Relaxed structures from a DFT study of Co on Cu's site at the 1/2⟨110⟩ edge dislocation in Cu (Fm-3m)

They can include metastable forms and reference structures, such as a clean host or a free molecule. Learned potentials proposed many of the starting structures, and made any amorphous part.

The defect in the dipole's cell (CoCu743, net moment 1.2 μB), relaxed in PBEsol with the first 506 atoms held:
744
Lattice="39.2928 0 0 0.0652 24.6673 2.1821 0 0 8.7284" pbc="T T T"
Cu 5.089 1.185 0.643
Cu 7.713 1.241 0.63
Cu 12.999 1.242 0.629
Cu 15.63 1.194 0.639
Cu 10.354 1.254 0.627
Cu 18.799 7.198 0.646
Cu 23.487 0.863 0.704
Cu 20.872 0.974 0.684
Cu 18.251 1.096 0.66
Cu 4.413 7.314 0.707
Cu 16.393 7.328 0.745
Cu 6.801 7.376 0.841
Cu 14.007 7.36 0.882
Cu 9.194 7.347 0.952
Cu 11.606 7.337 0.968
Cu 11.69 3.262 1.247
Cu 1.09 3.043 1.344
Cu 19.637 3.057 1.338
Cu 3.714 3.163 1.313
Cu 6.355 3.248 1.277
Cu 14.358 3.248 1.267
Cu 17.007 3.177 1.303
Cu 9.016 3.266 1.251
Cu 25.071 9.005 1.345
Cu 27.552 8.967 1.328
Cu 30.038 8.955 1.322
Cu 32.524 8.962 1.328
Cu 35.009 8.998 1.342
Cu 27.433 2.8 1.384
Cu 22.25 2.94 1.364
Cu 24.846 2.852 1.379
Cu 22.6 9.085 1.366
Cu 37.483 9.075 1.36
Cu 0.648 9.191 1.385
Cu 20.147 9.207 1.397
Cu 3.089 9.328 1.43
Cu 17.708 9.346 1.448
Cu 22.742 15.31 1.433
Cu 5.526 9.432 1.498
Cu 15.269 9.433 1.52
Cu 20.303 15.45 1.482
Cu 5.437 15.64 1.531
Cu 15.375 15.643 1.532
Cu 17.848 15.568 1.511
Cu 7.921 15.679 1.546
Cu 12.893 15.679 1.548
Cu 10.399 9.442 1.607
Cu 12.832 9.444 1.587
Cu 7.966 9.455 1.571
Cu 10.407 15.689 1.554
Cu 10.356 5.27 1.825
Cu 13.034 5.269 1.841
Cu 4.961 5.233 1.935
Cu 15.742 5.24 1.909
Cu 7.671 5.276 1.856
Cu 21.044 5.02 2.031
Cu 38.989 5.01 2.039
Cu 2.3 5.124 2.001
Cu 18.425 5.138 1.986
Cu 28.745 4.833 2.072
Cu 31.298 4.831 2.073
Cu 23.625 4.925 2.056
Cu 26.189 4.862 2.068
Cu 33.853 4.858 2.071
Cu 36.414 4.918 2.061
Cu 23.883 11.112 2.106
Cu 26.346 11.054 2.075
Cu 21.429 11.22 2.137
Cu 24.061 17.325 2.143
Cu 1.818 11.341 2.164
Cu 18.982 11.357 2.171
Cu 4.266 11.46 2.203
Cu 6.72 11.522 2.248
Cu 16.533 11.468 2.212
Cu 21.652 17.459 2.234
Cu 24.803 23.457 2.235
Cu 22.181 23.559 2.213
Cu 19.561 23.681 2.189
Cu 3.9 23.779 2.171
Cu 16.947 23.789 2.17
Cu 6.506 23.856 2.16
Cu 9.114 23.892 2.158
Cu 11.727 23.894 2.159
Cu 14.338 23.862 2.16
Cu 9.175 11.532 2.286
Cu 11.625 11.528 2.291
Cu 14.078 11.518 2.26
Cu 19.193 17.585 2.266
Cu 6.636 17.729 2.274
Cu 14.188 17.732 2.275
Cu 16.699 17.677 2.273
Cu 9.154 17.755 2.276
Cu 11.671 17.755 2.277
Cu 3.779 1.138 2.835
Cu 6.399 1.22 2.817
Cu 14.316 1.224 2.814
Cu 16.941 1.15 2.831
Cu 9.031 1.251 2.81
Cu 11.678 1.251 2.809
Cu 24.998 6.94 2.784
Cu 27.512 6.899 2.781
Cu 30.03 6.886 2.78
Cu 32.547 6.896 2.782
Cu 35.064 6.934 2.784
Cu 22.495 7.017 2.787
Cu 37.572 7.008 2.784
Cu 0.765 7.115 2.794
Cu 20.02 7.13 2.805
Cu 3.209 7.248 2.841
Cu 25.143 13.148 2.826
Cu 24.791 0.82 2.893
Cu 22.18 0.915 2.877
Cu 19.562 1.036 2.854
Cu 17.591 7.269 2.869
Cu 22.69 13.235 2.871
Cu 20.244 13.369 2.907
Cu 3.01 13.484 2.937
Cu 17.794 13.494 2.938
Cu 5.608 7.36 2.953
Cu 15.2 7.36 2.996
Cu 5.47 13.57 2.965
Cu 7.936 13.607 2.993
Cu 10.403 13.612 3.007
Cu 12.869 13.604 2.997
Cu 15.334 13.572 2.97
Cu 20.692 19.578 3.042
Cu 18.099 19.684 3.009
Cu 5.306 19.753 2.991
Cu 7.864 19.8 2.985
Cu 10.417 19.815 2.985
Cu 12.971 19.803 2.987
Cu 15.529 19.76 2.993
Cu 12.81 7.347 3.118
Cu 7.995 7.365 3.088
Cu 23.334 19.458 3.099
Cu 10.399 7.336 3.155
Cu 7.683 3.263 3.444
Cu 10.353 3.264 3.428
Cu 13.026 3.259 3.437
Cu 20.946 2.996 3.534
Cu 2.4 3.104 3.512
Cu 18.324 3.12 3.504
Cu 5.032 3.214 3.477
Cu 15.685 3.222 3.467
Cu 23.833 9.04 3.537
Cu 26.311 8.982 3.518
Cu 28.795 8.958 3.506
Cu 31.281 8.956 3.506
Cu 33.767 8.975 3.517
Cu 36.248 9.031 3.533
Cu 26.14 2.821 3.565
Cu 23.549 2.892 3.555
Cu 21.371 9.142 3.562
Cu 38.715 9.129 3.553
Cu 1.87 9.259 3.587
Cu 18.926 9.278 3.602
Cu 4.307 9.389 3.643
Cu 23.96 15.253 3.582
Cu 21.523 15.38 3.643
Cu 14.05 9.445 3.74
Cu 16.489 9.4 3.664
Cu 6.747 9.452 3.719
Cu 19.077 15.513 3.68
Cu 4.199 15.605 3.705
Cu 16.613 15.611 3.704
Cu 6.678 15.664 3.721
Cu 9.164 15.687 3.733
Cu 11.65 15.686 3.735
Cu 14.135 15.665 3.723
Cu 22.108 21.536 3.732
Cu 19.487 21.659 3.703
Cu 6.545 21.821 3.673
Cu 14.296 21.827 3.674
Cu 16.885 21.76 3.683
Cu 9.128 21.856 3.671
Cu 11.711 21.858 3.672
Cu 9.183 9.448 3.778
Cu 11.615 9.441 3.786
Cu 9.018 5.274 4.016
Cu 11.693 5.269 4.009
Cu 17.093 5.196 4.133
Cu 6.315 5.265 4.074
Cu 14.385 5.262 4.051
Cu 24.909 4.889 4.246
Cu 35.132 4.884 4.25
Cu 22.338 4.968 4.228
Cu 37.699 4.961 4.234
Cu 0.993 5.065 4.204
Cu 19.741 5.077 4.194
Cu 3.622 5.183 4.154
Cu 27.579 11.041 4.244
Cu 27.468 4.844 4.253
Cu 30.021 4.828 4.255
Cu 32.575 4.841 4.255
Cu 25.114 11.077 4.273
Cu 22.654 11.16 4.304
Cu 20.205 11.288 4.336
Cu 5.203 23.822 4.347
Cu 15.642 23.831 4.346
Cu 7.809 23.879 4.34
Cu 10.42 23.897 4.341
Cu 13.033 23.882 4.341
Cu 3.041 11.406 4.365
Cu 17.758 11.419 4.373
Cu 5.492 11.499 4.407
Cu 15.305 11.501 4.418
Cu 22.862 17.388 4.38
Cu 20.428 17.526 4.438
Cu 23.492 23.503 4.407
Cu 20.87 23.62 4.383
Cu 18.253 23.739 4.361
Cu 7.948 11.531 4.452
Cu 10.4 11.53 4.475
Cu 12.851 11.526 4.461
Cu 17.949 17.636 4.453
Cu 5.379 17.704 4.455
Cu 7.895 17.745 4.457
Cu 12.93 17.747 4.459
Cu 15.445 17.709 4.456
Cu 10.413 17.758 4.459
Cu 20.872 0.974 5.048
Cu 18.251 1.096 5.024
Cu 5.089 1.185 5.007
Cu 7.713 1.241 4.994
Cu 12.999 1.242 4.993
Cu 15.63 1.194 5.003
Cu 10.354 1.254 4.991
Cu 26.254 6.915 4.964
Cu 28.771 6.889 4.962
Cu 31.288 6.888 4.963
Cu 33.806 6.911 4.966
Cu 23.744 6.974 4.967
Cu 36.32 6.966 4.966
Cu 21.253 7.069 4.975
Cu 38.819 7.058 4.969
Cu 1.993 7.179 4.992
Cu 18.799 7.198 5.011
Cu 23.916 13.183 5.031
Cu 23.487 0.863 5.068
Cu 4.413 7.314 5.071
Cu 16.393 7.328 5.109
Cu 21.467 13.3 5.072
Cu 19.02 13.436 5.105
Cu 4.239 13.533 5.133
Cu 16.565 13.54 5.136
Cu 6.801 7.376 5.206
Cu 14.007 7.36 5.246
Cu 6.703 13.594 5.162
Cu 9.17 13.612 5.185
Cu 11.636 13.61 5.187
Cu 14.101 13.593 5.167
Cu 22.005 19.517 5.248
Cu 19.391 19.634 5.205
Cu 16.812 19.727 5.182
Cu 6.586 19.781 5.169
Cu 9.141 19.811 5.166
Cu 11.694 19.812 5.167
Cu 14.249 19.785 5.171
Cu 9.194 7.347 5.316
Cu 11.606 7.337 5.332
Cu 6.355 3.248 5.641
Cu 14.358 3.248 5.632
Cu 9.016 3.266 5.615
Cu 11.69 3.262 5.612
Cu 27.433 2.8 5.749
Cu 22.25 2.94 5.728
Cu 24.846 2.852 5.743
Cu 1.09 3.043 5.708
Cu 19.637 3.057 5.702
Cu 3.714 3.163 5.677
Cu 17.007 3.177 5.668
Cu 25.071 9.005 5.709
Cu 27.552 8.967 5.693
Cu 30.038 8.955 5.686
Cu 32.524 8.962 5.692
Cu 35.009 8.998 5.707
Cu 22.6 9.085 5.73
Cu 37.483 9.075 5.724
Cu 0.648 9.191 5.75
Cu 20.147 9.207 5.761
Cu 3.089 9.328 5.794
Cu 17.708 9.346 5.812
Cu 22.742 15.31 5.798
Cu 20.303 15.45 5.846
Cu 5.526 9.432 5.862
Cu 15.269 9.433 5.884
Cu 7.966 9.455 5.936
Cu 5.437 15.64 5.896
Cu 15.375 15.643 5.896
Cu 17.848 15.568 5.875
Cu 7.921 15.679 5.91
Cu 10.407 15.689 5.918
Cu 12.893 15.679 5.912
Cu 23.424 21.477 5.933
Cu 20.795 21.598 5.898
Cu 18.184 21.713 5.874
Cu 5.251 21.791 5.859
Cu 7.837 21.843 5.854
Cu 13.003 21.847 5.855
Cu 15.589 21.798 5.86
Cu 10.42 21.861 5.854
Cu 10.399 9.442 5.971
Cu 12.832 9.444 5.951
Cu 7.671 5.276 6.22
Cu 10.356 5.27 6.189
Cu 13.034 5.268 6.205
Cu 18.425 5.138 6.35
Cu 4.961 5.233 6.299
Cu 15.742 5.24 6.273
Cu 28.745 4.833 6.436
Cu 31.298 4.831 6.437
Cu 23.625 4.925 6.421
Cu 26.189 4.862 6.432
Cu 33.853 4.858 6.435
Cu 36.414 4.918 6.425
Cu 21.044 5.02 6.395
Cu 38.989 5.01 6.403
Cu 2.3 5.124 6.365
Cu 26.346 11.054 6.439
Cu 23.883 11.112 6.471
Cu 21.429 11.22 6.501
Cu 1.818 11.341 6.528
Cu 18.982 11.357 6.535
Cu 24.061 17.325 6.507
Cu 3.9 23.779 6.536
Cu 16.947 23.789 6.534
Cu 6.506 23.856 6.524
Cu 9.114 23.892 6.523
Cu 11.727 23.894 6.523
Cu 14.338 23.862 6.525
Cu 4.266 11.46 6.567
Cu 6.72 11.522 6.612
Cu 9.175 11.532 6.65
Cu 14.078 11.518 6.624
Cu 16.533 11.468 6.577
Cu 21.652 17.459 6.599
Cu 19.193 17.585 6.631
Cu 6.636 17.729 6.638
Cu 14.188 17.732 6.639
Cu 16.699 17.677 6.637
Cu 9.154 17.755 6.641
Cu 11.671 17.755 6.642
Cu 24.803 23.457 6.599
Cu 22.181 23.559 6.577
Cu 19.561 23.681 6.553
Cu 11.625 11.528 6.655
Cu 24.998 6.94 7.148
Cu 27.512 6.899 7.145
Cu 30.03 6.886 7.144
Cu 32.547 6.896 7.146
Cu 35.064 6.934 7.148
Cu 37.572 7.008 7.148
Cu 22.18 0.915 7.241
Cu 19.562 1.036 7.218
Cu 3.779 1.138 7.199
Cu 6.399 1.22 7.181
Cu 14.316 1.224 7.178
Cu 16.941 1.15 7.195
Cu 9.031 1.251 7.173
Cu 11.678 1.251 7.173
Cu 22.495 7.017 7.151
Cu 0.765 7.115 7.157
Cu 20.02 7.13 7.168
Cu 3.209 7.248 7.204
Cu 17.591 7.269 7.233
Cu 25.143 13.148 7.19
Cu 22.69 13.235 7.235
Cu 24.791 0.82 7.256
Cu 5.608 7.36 7.316
Cu 20.244 13.369 7.271
Cu 3.01 13.484 7.302
Cu 17.794 13.494 7.303
Cu 5.47 13.57 7.33
Cu 15.334 13.572 7.334
Cu 7.864 19.8 7.349
Cu 10.417 19.815 7.349
Cu 15.2 7.36 7.36
Cu 7.936 13.607 7.357
Cu 10.403 13.612 7.371
Cu 12.869 13.604 7.362
Cu 20.692 19.578 7.406
Cu 18.099 19.684 7.374
Cu 5.306 19.753 7.355
Cu 12.971 19.803 7.351
Cu 15.529 19.76 7.357
Cu 10.399 7.336 7.519
Cu 12.809 7.347 7.482
Cu 7.995 7.365 7.452
Cu 23.334 19.458 7.463
Cu 5.032 3.214 7.841
Cu 15.685 3.222 7.83
Cu 7.683 3.263 7.808
Cu 10.353 3.264 7.792
Cu 13.026 3.259 7.801
Cu 26.14 2.821 7.929
Cu 23.549 2.892 7.919
Cu 20.946 2.996 7.898
Cu 2.4 3.104 7.875
Cu 18.324 3.12 7.868
Cu 23.833 9.04 7.901
Cu 26.311 8.982 7.882
Cu 28.795 8.958 7.869
Cu 31.281 8.956 7.869
Cu 33.767 8.975 7.881
Cu 36.248 9.031 7.896
Cu 21.371 9.142 7.926
Cu 38.715 9.129 7.917
Cu 23.96 15.253 7.947
Cu 1.87 9.259 7.951
Cu 18.926 9.278 7.965
Cu 4.307 9.389 8.007
Cu 16.489 9.4 8.028
Cu 21.523 15.379 8.007
Cu 19.077 15.513 8.045
Cu 6.545 21.821 8.037
Cu 14.296 21.827 8.038
Cu 16.885 21.76 8.048
Cu 9.128 21.856 8.036
Cu 11.711 21.858 8.036
Cu 9.183 9.448 8.142
Cu 14.05 9.445 8.104
Cu 6.747 9.452 8.083
Cu 4.199 15.605 8.07
Cu 16.613 15.611 8.069
Cu 6.678 15.664 8.086
Cu 9.164 15.687 8.098
Cu 11.65 15.686 8.099
Cu 14.135 15.665 8.088
Cu 22.108 21.536 8.097
Cu 19.487 21.659 8.067
Cu 11.615 9.441 8.15
Cu 6.315 5.265 8.438
Cu 9.018 5.274 8.38
Cu 11.693 5.269 8.373
Cu 14.385 5.262 8.414
Cu 3.622 5.183 8.518
Cu 17.093 5.196 8.497
Cu 27.468 4.844 8.616
Cu 30.021 4.828 8.618
Cu 32.575 4.841 8.619
Cu 24.909 4.889 8.609
Cu 35.132 4.884 8.613
Cu 22.338 4.968 8.592
Cu 37.699 4.961 8.597
Cu 0.993 5.065 8.568
Cu 19.741 5.077 8.558
Cu 27.579 11.041 8.608
Cu 25.114 11.077 8.637
Cu 22.654 11.16 8.668
Cu 20.205 11.288 8.699
Cu 3.041 11.406 8.729
Cu 17.758 11.419 8.737
Cu 22.862 17.388 8.744
Cu 20.87 23.62 8.748
Cu 18.253 23.739 8.725
Cu 5.203 23.822 8.711
Cu 15.642 23.831 8.711
Cu 7.809 23.879 8.705
Cu 10.42 23.897 8.706
Cu 13.033 23.882 8.706
Cu 5.492 11.499 8.771
Cu 7.948 11.531 8.816
Cu 10.4 11.53 8.839
Cu 12.851 11.526 8.825
Cu 15.305 11.501 8.782
Cu 20.428 17.526 8.803
Cu 17.949 17.636 8.818
Cu 5.379 17.704 8.82
Cu 7.895 17.745 8.822
Cu 12.93 17.747 8.823
Cu 15.445 17.709 8.821
Cu 10.413 17.758 8.824
Cu 23.492 23.503 8.771
Cu 26.254 6.915 9.328
Cu 28.771 6.889 9.326
Cu 31.288 6.888 9.327
Cu 33.806 6.911 9.329
Cu 23.744 6.974 9.331
Cu 36.32 6.966 9.33
Cu 21.253 7.069 9.338
Cu 38.819 7.058 9.332
Cu 1.993 7.179 9.356
Cu 23.916 13.183 9.396
Cu 21.467 13.3 9.436
Cu 19.02 13.436 9.47
Cu 4.239 13.533 9.498
Cu 16.565 13.54 9.501
Cu 6.703 13.594 9.527
Cu 9.17 13.612 9.549
Cu 14.101 13.593 9.532
Cu 16.812 19.727 9.546
Cu 6.586 19.781 9.534
Cu 9.141 19.811 9.531
Cu 11.694 19.812 9.532
Cu 14.249 19.785 9.536
Cu 11.636 13.61 9.552
Cu 22.005 19.517 9.613
Cu 19.391 19.634 9.57
Cu 18.184 21.713 10.239
Cu 5.251 21.791 10.224
Cu 7.837 21.843 10.218
Cu 13.003 21.847 10.22
Cu 15.589 21.798 10.224
Cu 10.42 21.861 10.219
Cu 23.424 21.477 10.297
Cu 20.795 21.598 10.263
Cu 31.321 0.748 0.718
Cu 26.096 0.786 0.714
Cu 28.708 0.75 0.716
Cu 33.928 0.783 0.717
Cu 36.534 0.855 0.706
Cu 39.145 0.962 0.687
Cu 2.47 1.083 0.664
Cu 30.016 2.782 1.386
Cu 32.599 2.797 1.387
Cu 35.184 2.846 1.382
Cu 37.776 2.931 1.367
Cu 25.18 15.216 1.362
Cu 34.921 15.208 1.371
Cu 37.358 15.308 1.442
Cu 0.507 15.44 1.488
Cu 2.963 15.56 1.514
Cu 28.845 17.307 1.911
Cu 31.256 17.299 1.918
Cu 26.447 17.283 2.004
Cu 33.649 17.276 2.027
Cu 28.811 11.034 2.053
Cu 31.278 11.032 2.054
Cu 33.745 11.047 2.075
Cu 36.209 11.103 2.103
Cu 38.664 11.208 2.132
Cu 36.031 17.329 2.163
Cu 38.451 17.452 2.245
Cu 27.434 23.404 2.245
Cu 30.079 23.389 2.25
Cu 32.721 23.399 2.247
Cu 35.344 23.451 2.236
Cu 37.963 23.55 2.215
Cu 1.288 23.669 2.191
Cu 1.624 17.576 2.27
Cu 4.123 17.67 2.274
Cu 27.598 13.119 2.782
Cu 30.048 13.114 2.764
Cu 32.501 13.114 2.785
Cu 34.956 13.141 2.828
Cu 30.014 0.745 2.898
Cu 27.401 0.763 2.898
Cu 32.625 0.76 2.9
Cu 35.231 0.813 2.895
Cu 37.839 0.907 2.88
Cu 1.161 1.023 2.858
Cu 37.407 13.228 2.871
Cu 0.56 13.358 2.908
Cu 0.143 19.567 3.041
Cu 2.736 19.674 3.008
Cu 36.789 19.454 3.097
Cu 26.043 19.385 3.183
Cu 28.745 19.376 3.228
Cu 31.439 19.369 3.221
Co 34.126 19.369 3.162
Cu 39.078 2.985 3.539
Cu 26.4 15.201 3.506
Cu 28.835 15.203 3.455
Cu 31.266 15.197 3.459
Cu 33.703 15.193 3.514
Cu 28.724 2.787 3.567
Cu 31.308 2.784 3.568
Cu 33.891 2.817 3.567
Cu 36.478 2.884 3.558
Cu 36.141 15.249 3.591
Cu 38.578 15.373 3.649
Cu 1.733 15.504 3.685
Cu 38.031 21.528 3.732
Cu 1.355 21.648 3.704
Cu 3.957 21.751 3.683
Cu 24.745 21.429 3.769
Cu 27.406 21.385 3.8
Cu 30.083 21.378 3.81
Cu 32.764 21.369 3.793
Cu 35.391 21.418 3.766
Cu 27.643 17.296 4.128
Cu 30.053 17.309 4.083
Cu 32.459 17.284 4.142
Cu 30.044 11.031 4.232
Cu 32.511 11.036 4.245
Cu 34.978 11.069 4.271
Cu 37.438 11.15 4.299
Cu 0.596 11.274 4.33
Cu 25.255 17.289 4.256
Cu 34.838 17.289 4.278
Cu 37.237 17.385 4.394
Cu 0.385 17.518 4.444
Cu 26.117 23.424 4.424
Cu 28.755 23.393 4.43
Cu 31.404 23.387 4.43
Cu 34.034 23.419 4.426
Cu 36.653 23.495 4.408
Cu 39.272 23.609 4.385
Cu 2.595 23.727 4.362
Cu 2.869 17.627 4.455
Cu 2.47 1.083 5.029
Cu 26.371 13.128 4.984
Cu 28.824 13.117 4.95
Cu 31.274 13.111 4.952
Cu 33.728 13.12 4.987
Cu 36.183 13.175 5.033
Cu 28.708 0.75 5.08
Cu 31.32 0.749 5.082
Cu 26.096 0.786 5.078
Cu 33.928 0.784 5.081
Cu 36.534 0.856 5.071
Cu 39.145 0.962 5.051
Cu 38.631 13.291 5.072
Cu 1.785 13.424 5.106
Cu 38.131 19.509 5.244
Cu 1.446 19.623 5.205
Cu 4.024 19.718 5.18
Cu 24.681 19.411 5.323
Cu 35.461 19.407 5.301
Cu 27.395 19.376 5.395
Cu 30.08 19.373 5.411
Cu 32.781 19.367 5.369
Cu 30.051 15.204 5.631
Cu 35.184 2.846 5.746
Cu 37.777 2.931 5.731
Cu 25.18 15.216 5.726
Cu 27.618 15.2 5.656
Cu 32.483 15.189 5.662
Cu 34.923 15.208 5.734
Cu 30.016 2.782 5.75
Cu 32.599 2.797 5.751
Cu 37.359 15.306 5.805
Cu 0.507 15.441 5.852
Cu 2.964 15.559 5.879
Cu 36.717 21.469 5.93
Cu 39.342 21.589 5.9
Cu 2.658 21.703 5.874
Cu 26.073 21.399 5.968
Cu 28.744 21.38 5.99
Cu 31.422 21.374 5.987
Cu 34.079 21.394 5.969
Cu 28.845 17.307 6.274
Cu 31.257 17.298 6.282
Cu 28.812 11.035 6.417
Cu 31.278 11.031 6.418
Cu 33.744 11.047 6.439
Cu 26.447 17.283 6.368
Cu 33.649 17.267 6.39
Cu 36.209 11.103 6.468
Cu 38.664 11.209 6.496
Cu 36.036 17.324 6.525
Cu 38.453 17.453 6.608
Cu 1.624 17.576 6.635
Cu 4.123 17.67 6.637
Cu 27.434 23.403 6.61
Cu 30.081 23.388 6.611
Cu 32.72 23.4 6.613
Cu 35.345 23.452 6.601
Cu 37.962 23.549 6.578
Cu 1.288 23.669 6.555
Cu 27.597 13.119 7.146
Cu 30.049 13.116 7.128
Cu 32.5 13.112 7.149
Cu 37.839 0.906 7.244
Cu 1.161 1.023 7.222
Cu 34.956 13.139 7.193
Cu 37.407 13.229 7.236
Cu 30.013 0.746 7.263
Cu 27.401 0.764 7.262
Cu 32.625 0.761 7.264
Cu 35.231 0.813 7.259
Cu 0.561 13.358 7.272
Cu 0.146 19.568 7.405
Cu 2.737 19.674 7.373
Cu 26.041 19.385 7.547
Cu 34.115 19.376 7.531
Cu 36.804 19.452 7.458
Cu 28.74 19.376 7.592
Cu 31.421 19.369 7.584
Cu 28.834 15.203 7.819
Cu 31.266 15.198 7.823
Cu 28.724 2.787 7.931
Cu 31.308 2.785 7.933
Cu 33.891 2.817 7.931
Cu 36.479 2.884 7.922
Cu 39.078 2.985 7.903
Cu 26.4 15.201 7.87
Cu 33.702 15.191 7.878
Cu 36.141 15.248 7.955
Cu 38.579 15.372 8.013
Cu 1.733 15.504 8.049
Cu 3.956 21.751 8.048
Cu 24.746 21.429 8.134
Cu 35.399 21.423 8.134
Cu 38.03 21.527 8.097
Cu 1.356 21.648 8.068
Cu 27.405 21.386 8.164
Cu 30.082 21.378 8.174
Cu 32.751 21.378 8.165
Cu 30.051 17.309 8.447
Cu 27.643 17.296 8.492
Cu 32.456 17.283 8.509
Cu 30.044 11.032 8.596
Cu 32.511 11.035 8.609
Cu 34.978 11.068 8.636
Cu 25.255 17.288 8.621
Cu 34.842 17.278 8.642
Cu 37.438 11.151 8.664
Cu 0.595 11.274 8.694
Cu 39.272 23.609 8.748
Cu 2.595 23.727 8.727
Cu 37.239 17.384 8.757
Cu 0.386 17.518 8.809
Cu 2.871 17.627 8.82
Cu 26.117 23.424 8.788
Cu 28.756 23.393 8.793
Cu 31.401 23.391 8.796
Cu 34.034 23.419 8.79
Cu 36.654 23.496 8.773
Cu 26.371 13.128 9.349
Cu 28.824 13.117 9.315
Cu 31.274 13.111 9.316
Cu 33.728 13.12 9.351
Cu 36.182 13.176 9.397
Cu 38.63 13.291 9.437
Cu 1.784 13.424 9.47
Cu 4.023 19.718 9.545
Cu 38.126 19.508 9.612
Cu 1.445 19.623 9.569
Cu 24.682 19.412 9.687
Cu 35.451 19.405 9.685
Cu 27.396 19.376 9.759
Cu 30.081 19.374 9.778
Cu 32.772 19.367 9.757
Cu 27.618 15.2 10.021
Cu 30.051 15.204 9.996
Cu 32.484 15.19 10.026
Cu 2.656 21.702 10.239
Cu 26.074 21.399 10.333
Cu 34.077 21.387 10.34
Cu 36.717 21.47 10.296
Cu 39.341 21.588 10.263
Cu 28.743 21.381 10.354
Cu 31.416 21.377 10.353
